Relaxed structures from a DFT study of CH3C(O)O adsorbed on Mo(111)

They can include metastable forms and reference structures, such as a clean host or a free molecule. Learned potentials proposed many of the starting structures, and made any amorphous part.

A slab (C2H3Mo84O2), relaxed in rev-vdW-DF2 with the first 42 atoms held:
91
Lattice="11.7814 0 0 -5.8907 10.203 0 0 0 27.5" pbc="T T F"
Mo 9.257 0.486 6
Mo 1.683 1.943 6
Mo 5.891 3.401 6
Mo -1.683 4.859 6
Mo 2.525 6.316 6
Mo 6.732 7.774 6
Mo -0.841 9.231 6
Mo 6.732 0.972 6.909
Mo -0.841 2.429 6.909
Mo 3.366 3.887 6.909
Mo 7.574 5.344 6.909
Mo 0 6.802 6.909
Mo 4.208 8.26 6.909
Mo -3.366 9.717 6.909
Mo 0 0 7.818
Mo 4.208 1.458 7.818
Mo 8.415 2.915 7.818
Mo 0.842 4.373 7.818
Mo 5.049 5.83 7.818
Mo -2.525 7.288 7.818
Mo 1.683 8.745 7.818
Mo 9.257 0.486 8.727
Mo 1.683 1.943 8.727
Mo 5.891 3.401 8.727
Mo -1.683 4.859 8.727
Mo 2.525 6.316 8.727
Mo 6.732 7.774 8.727
Mo -0.841 9.231 8.727
Mo 6.732 0.972 9.636
Mo -0.841 2.429 9.636
Mo 3.366 3.887 9.636
Mo 7.574 5.344 9.636
Mo 0 6.802 9.636
Mo 4.208 8.26 9.636
Mo -3.366 9.717 9.636
Mo 0 0 10.545
Mo 4.208 1.458 10.545
Mo 8.415 2.915 10.545
Mo 0.842 4.373 10.545
Mo 5.049 5.83 10.545
Mo -2.525 7.288 10.545
Mo 1.683 8.745 10.545
Mo 9.258 0.489 11.468
Mo 1.682 1.943 11.463
Mo 5.891 3.402 11.466
Mo -1.684 4.858 11.467
Mo 2.527 6.317 11.465
Mo 6.732 7.775 11.466
Mo -0.842 9.23 11.466
Mo 6.731 0.968 12.398
Mo -0.849 2.433 12.371
Mo 3.358 3.886 12.396
Mo 7.575 5.338 12.397
Mo 0 6.792 12.398
Mo 4.212 8.261 12.399
Mo -3.372 9.711 12.396
Mo 11.771 0.014 13.298
Mo 4.204 1.455 13.29
Mo 8.427 2.915 13.302
Mo 0.825 4.365 13.276
Mo 5.045 5.829 13.287
Mo -2.523 7.291 13.294
Mo 1.678 8.739 13.293
Mo 1.664 1.955 14.237
Mo 9.258 0.492 14.267
Mo 5.896 3.397 14.289
Mo -1.663 4.842 14.284
Mo 2.506 6.304 14.273
Mo 6.726 7.775 14.284
Mo -0.849 9.237 14.289
Mo 6.736 0.961 15.022
Mo 3.339 3.885 15.015
Mo 7.581 5.348 15.018
Mo 0.002 6.784 15.03
Mo 4.212 8.266 15.023
Mo -3.392 9.727 15.026
Mo -0.842 2.428 15.087
Mo 4.205 1.458 15.732
Mo 5.043 5.825 15.732
Mo -2.54 7.291 15.74
Mo 1.674 8.739 15.739
Mo 8.335 2.932 15.757
Mo 0.865 4.421 15.841
Mo 5.898 10.164 15.786
O -0.455 1.682 17.145
O 0.629 3.533 17.762
C 0.26 2.348 17.999
H 1.604 1.106 19.052
C 0.675 1.664 19.261
H -0.086 0.944 19.585
H 0.884 2.4 20.045

A slab (C2H3Mo84O2), relaxed in rev-vdW-DF2 with the first 42 atoms held:
91
Lattice="11.7814 0 0 -5.8907 10.203 0 0 0 27.5" pbc="T T F"
Mo 9.257 0.486 6
Mo 1.683 1.943 6
Mo 5.891 3.401 6
Mo -1.683 4.859 6
Mo 2.525 6.316 6
Mo 6.732 7.774 6
Mo -0.841 9.231 6
Mo 6.732 0.972 6.909
Mo -0.841 2.429 6.909
Mo 3.366 3.887 6.909
Mo 7.574 5.344 6.909
Mo 0 6.802 6.909
Mo 4.208 8.26 6.909
Mo -3.366 9.717 6.909
Mo 0 0 7.818
Mo 4.208 1.458 7.818
Mo 8.415 2.915 7.818
Mo 0.842 4.373 7.818
Mo 5.049 5.83 7.818
Mo -2.525 7.288 7.818
Mo 1.683 8.745 7.818
Mo 9.257 0.486 8.727
Mo 1.683 1.943 8.727
Mo 5.891 3.401 8.727
Mo -1.683 4.859 8.727
Mo 2.525 6.316 8.727
Mo 6.732 7.774 8.727
Mo -0.841 9.231 8.727
Mo 6.732 0.972 9.636
Mo -0.841 2.429 9.636
Mo 3.366 3.887 9.636
Mo 7.574 5.344 9.636
Mo 0 6.802 9.636
Mo 4.208 8.26 9.636
Mo -3.366 9.717 9.636
Mo 0 0 10.545
Mo 4.208 1.458 10.545
Mo 8.415 2.915 10.545
Mo 0.842 4.373 10.545
Mo 5.049 5.83 10.545
Mo -2.525 7.288 10.545
Mo 1.683 8.745 10.545
Mo 9.253 0.488 11.467
Mo 1.681 1.944 11.463
Mo 5.893 3.402 11.466
Mo -1.683 4.858 11.468
Mo 2.523 6.316 11.466
Mo 6.732 7.776 11.466
Mo -0.839 9.231 11.463
Mo 6.728 0.977 12.371
Mo -0.847 2.426 12.395
Mo 3.367 3.875 12.396
Mo 7.569 5.339 12.398
Mo 0.003 6.8 12.396
Mo 4.2 8.254 12.399
Mo -3.363 9.719 12.398
Mo 4.217 1.459 13.277
Mo 8.398 2.906 13.302
Mo 0.839 4.373 13.289
Mo 5.037 5.829 13.293
Mo -2.531 7.286 13.292
Mo 1.674 8.758 13.298
Mo 5.887 10.197 13.29
Mo -0.848 9.248 14.241
Mo 9.238 0.484 14.264
Mo 1.693 1.941 14.277
Mo 5.87 3.371 14.283
Mo -1.698 4.854 14.287
Mo 2.515 6.32 14.287
Mo 6.723 7.774 14.283
Mo -0.85 2.417 15.013
Mo 3.358 3.867 15.028
Mo 7.552 5.338 15.018
Mo 0 6.819 15.023
Mo 4.185 8.261 15.03
Mo -3.354 9.727 15.021
Mo 6.721 0.968 15.086
Mo 11.777 0.002 15.734
Mo 0.83 4.371 15.735
Mo 5.037 5.833 15.739
Mo -2.539 7.275 15.733
Mo 4.141 1.471 15.843
Mo 8.451 2.972 15.756
Mo 1.683 8.706 15.787
O 6.876 0.141 17.148
O 4.868 0.901 17.76
C 5.897 0.206 17.996
H -0.296 8.6 19.043
C 0.104 9.607 19.254
H 1.148 9.498 19.571
H -0.506 10.059 20.045

A slab (C2H3Mo84O2), relaxed in rev-vdW-DF2 with the first 42 atoms held:
91
Lattice="11.7814 0 0 -5.8907 10.203 0 0 0 27.5" pbc="T T F"
Mo 9.257 0.486 6
Mo 1.683 1.943 6
Mo 5.891 3.401 6
Mo -1.683 4.859 6
Mo 2.525 6.316 6
Mo 6.732 7.774 6
Mo -0.841 9.231 6
Mo 6.732 0.972 6.909
Mo -0.841 2.429 6.909
Mo 3.366 3.887 6.909
Mo 7.574 5.344 6.909
Mo 0 6.802 6.909
Mo 4.208 8.26 6.909
Mo -3.366 9.717 6.909
Mo 0 0 7.818
Mo 4.208 1.458 7.818
Mo 8.415 2.915 7.818
Mo 0.842 4.373 7.818
Mo 5.049 5.83 7.818
Mo -2.525 7.288 7.818
Mo 1.683 8.745 7.818
Mo 9.257 0.486 8.727
Mo 1.683 1.943 8.727
Mo 5.891 3.401 8.727
Mo -1.683 4.859 8.727
Mo 2.525 6.316 8.727
Mo 6.732 7.774 8.727
Mo -0.841 9.231 8.727
Mo 6.732 0.972 9.636
Mo -0.841 2.429 9.636
Mo 3.366 3.887 9.636
Mo 7.574 5.344 9.636
Mo 0 6.802 9.636
Mo 4.208 8.26 9.636
Mo -3.366 9.717 9.636
Mo 0 0 10.545
Mo 4.208 1.458 10.545
Mo 8.415 2.915 10.545
Mo 0.842 4.373 10.545
Mo 5.049 5.83 10.545
Mo -2.525 7.288 10.545
Mo 1.683 8.745 10.545
Mo 9.254 0.49 11.458
Mo 1.686 1.947 11.465
Mo 5.89 3.399 11.467
Mo -1.68 4.862 11.468
Mo 2.525 6.315 11.467
Mo 6.735 7.772 11.467
Mo -0.848 9.233 11.466
Mo 6.728 0.964 12.396
Mo -0.84 2.424 12.397
Mo 3.364 3.88 12.404
Mo 7.573 5.341 12.403
Mo 0.001 6.802 12.407
Mo 4.206 8.256 12.389
Mo -3.373 9.716 12.406
Mo 11.776 -0.001 13.261
Mo 4.203 1.449 13.296
Mo 8.409 2.919 13.288
Mo 0.829 4.375 13.296
Mo 5.045 5.828 13.285
Mo -2.521 7.295 13.3
Mo 1.678 8.745 13.26
Mo 9.251 0.483 14.227
Mo 1.661 1.92 14.286
Mo 5.882 3.399 14.295
Mo -1.695 4.857 14.296
Mo 2.502 6.323 14.272
Mo 6.734 7.793 14.275
Mo -0.817 9.219 14.29
Mo 6.741 0.948 15.023
Mo -0.847 2.397 15.021
Mo 3.347 3.885 15.018
Mo 7.564 5.356 15.022
Mo 0.019 6.822 15.044
Mo 4.206 8.242 14.995
Mo -3.397 9.722 15.037
Mo 4.2 1.446 15.737
Mo 8.398 2.918 15.728
Mo 0.828 4.362 15.738
Mo 5.048 5.803 15.732
Mo -2.524 7.286 15.741
Mo 1.743 8.783 15.834
Mo 5.801 10.19 15.833
O 2.736 9.024 17.661
O 4.868 9.77 17.664
C 3.773 9.479 18.249
C 3.689 9.709 19.73
H 9.19 0.525 19.895
H 2.991 9.002 20.192
H 4.682 9.646 20.189

A slab (C2H3Mo84O2), relaxed in rev-vdW-DF2 with the first 42 atoms held:
91
Lattice="11.7814 0 0 -5.8907 10.203 0 0 0 27.5" pbc="T T F"
Mo 9.257 0.486 6
Mo 1.683 1.943 6
Mo 5.891 3.401 6
Mo -1.683 4.859 6
Mo 2.525 6.316 6
Mo 6.732 7.774 6
Mo -0.841 9.231 6
Mo 6.732 0.972 6.909
Mo -0.841 2.429 6.909
Mo 3.366 3.887 6.909
Mo 7.574 5.344 6.909
Mo 0 6.802 6.909
Mo 4.208 8.26 6.909
Mo -3.366 9.717 6.909
Mo 0 0 7.818
Mo 4.208 1.458 7.818
Mo 8.415 2.915 7.818
Mo 0.842 4.373 7.818
Mo 5.049 5.83 7.818
Mo -2.525 7.288 7.818
Mo 1.683 8.745 7.818
Mo 9.257 0.486 8.727
Mo 1.683 1.943 8.727
Mo 5.891 3.401 8.727
Mo -1.683 4.859 8.727
Mo 2.525 6.316 8.727
Mo 6.732 7.774 8.727
Mo -0.841 9.231 8.727
Mo 6.732 0.972 9.636
Mo -0.841 2.429 9.636
Mo 3.366 3.887 9.636
Mo 7.574 5.344 9.636
Mo 0 6.802 9.636
Mo 4.208 8.26 9.636
Mo -3.366 9.717 9.636
Mo 0 0 10.545
Mo 4.208 1.458 10.545
Mo 8.415 2.915 10.545
Mo 0.842 4.373 10.545
Mo 5.049 5.83 10.545
Mo -2.525 7.288 10.545
Mo 1.683 8.745 10.545
Mo 9.261 0.488 11.468
Mo 1.681 1.944 11.467
Mo 5.892 3.401 11.467
Mo -1.681 4.861 11.47
Mo 2.526 6.312 11.468
Mo 6.732 7.775 11.465
Mo -0.847 9.229 11.464
Mo 6.733 0.959 12.394
Mo -0.841 2.427 12.396
Mo 3.365 3.883 12.396
Mo 7.574 5.347 12.404
Mo 0.003 6.798 12.358
Mo 4.2 8.259 12.4
Mo -3.369 9.705 12.393
Mo 4.202 1.459 13.292
Mo 8.402 2.911 13.297
Mo 0.829 4.401 13.303
Mo 5.052 5.834 13.298
Mo -2.506 7.284 13.306
Mo 1.669 8.723 13.261
Mo 5.883 10.2 13.295
Mo -1.7 4.858 14.238
Mo 2.527 6.339 14.24
Mo -0.827 9.22 14.22
Mo 9.228 0.456 14.277
Mo 1.673 1.949 14.275
Mo 5.884 3.404 14.278
Mo 6.737 7.77 14.27
Mo 6.734 0.933 15.018
Mo -0.854 2.436 15.016
Mo 3.361 3.899 15.02
Mo 7.588 5.363 15.036
Mo 4.182 8.262 15.035
Mo -3.364 9.693 15.019
Mo 0.004 6.819 15.106
Mo 4.192 1.456 15.73
Mo 8.41 2.898 15.737
Mo 5.059 5.825 15.744
Mo 5.877 10.202 15.739
Mo 0.878 4.272 15.767
Mo -2.552 7.329 15.819
Mo 1.647 8.781 15.909
O -0.911 7.046 17.097
C 0.405 7.207 17.412
O 0.871 8.424 17.715
H 0.51 5.103 17.977
H 2.07 6.018 18.12
C 0.98 6.077 18.234
H 0.743 6.246 19.299

A slab (C2H3Mo84O2), relaxed in rev-vdW-DF2 with the first 42 atoms held:
91
Lattice="11.7814 0 0 -5.8907 10.203 0 0 0 27.5" pbc="T T F"
Mo 9.257 0.486 6
Mo 1.683 1.943 6
Mo 5.891 3.401 6
Mo -1.683 4.859 6
Mo 2.525 6.316 6
Mo 6.732 7.774 6
Mo -0.841 9.231 6
Mo 6.732 0.972 6.909
Mo -0.841 2.429 6.909
Mo 3.366 3.887 6.909
Mo 7.574 5.344 6.909
Mo 0 6.802 6.909
Mo 4.208 8.26 6.909
Mo -3.366 9.717 6.909
Mo 0 0 7.818
Mo 4.208 1.458 7.818
Mo 8.415 2.915 7.818
Mo 0.842 4.373 7.818
Mo 5.049 5.83 7.818
Mo -2.525 7.288 7.818
Mo 1.683 8.745 7.818
Mo 9.257 0.486 8.727
Mo 1.683 1.943 8.727
Mo 5.891 3.401 8.727
Mo -1.683 4.859 8.727
Mo 2.525 6.316 8.727
Mo 6.732 7.774 8.727
Mo -0.841 9.231 8.727
Mo 6.732 0.972 9.636
Mo -0.841 2.429 9.636
Mo 3.366 3.887 9.636
Mo 7.574 5.344 9.636
Mo 0 6.802 9.636
Mo 4.208 8.26 9.636
Mo -3.366 9.717 9.636
Mo 0 0 10.545
Mo 4.208 1.458 10.545
Mo 8.415 2.915 10.545
Mo 0.842 4.373 10.545
Mo 5.049 5.83 10.545
Mo -2.525 7.288 10.545
Mo 1.683 8.745 10.545
Mo 9.254 0.49 11.458
Mo 1.686 1.947 11.465
Mo 5.89 3.399 11.467
Mo -1.68 4.862 11.468
Mo 2.525 6.314 11.467
Mo 6.735 7.772 11.467
Mo -0.848 9.233 11.466
Mo 6.728 0.964 12.396
Mo -0.84 2.424 12.397
Mo 3.364 3.88 12.404
Mo 7.573 5.341 12.403
Mo 0.001 6.802 12.407
Mo 4.206 8.256 12.389
Mo -3.372 9.716 12.406
Mo 11.776 -0.001 13.261
Mo 4.203 1.448 13.296
Mo 8.409 2.918 13.288
Mo 0.829 4.374 13.296
Mo 5.045 5.828 13.285
Mo -2.521 7.295 13.3
Mo 1.679 8.745 13.26
Mo 9.251 0.483 14.227
Mo 1.661 1.919 14.286
Mo 5.882 3.398 14.295
Mo -1.695 4.857 14.296
Mo 2.502 6.323 14.272
Mo 6.734 7.792 14.275
Mo -0.817 9.219 14.29
Mo 6.741 0.948 15.023
Mo -0.847 2.397 15.022
Mo 3.347 3.885 15.018
Mo 7.564 5.356 15.022
Mo 0.019 6.822 15.044
Mo 4.207 8.242 14.995
Mo -3.397 9.722 15.037
Mo 4.2 1.446 15.737
Mo 8.398 2.918 15.728
Mo 0.828 4.362 15.738
Mo 5.048 5.803 15.732
Mo -2.524 7.285 15.741
Mo 1.743 8.783 15.834
Mo 5.801 10.189 15.833
O 2.736 9.024 17.662
O 4.868 9.772 17.664
C 3.771 9.484 18.248
C 3.683 9.725 19.728
H 9.175 0.538 19.884
H 2.989 9.016 20.194
H 4.675 9.672 20.19
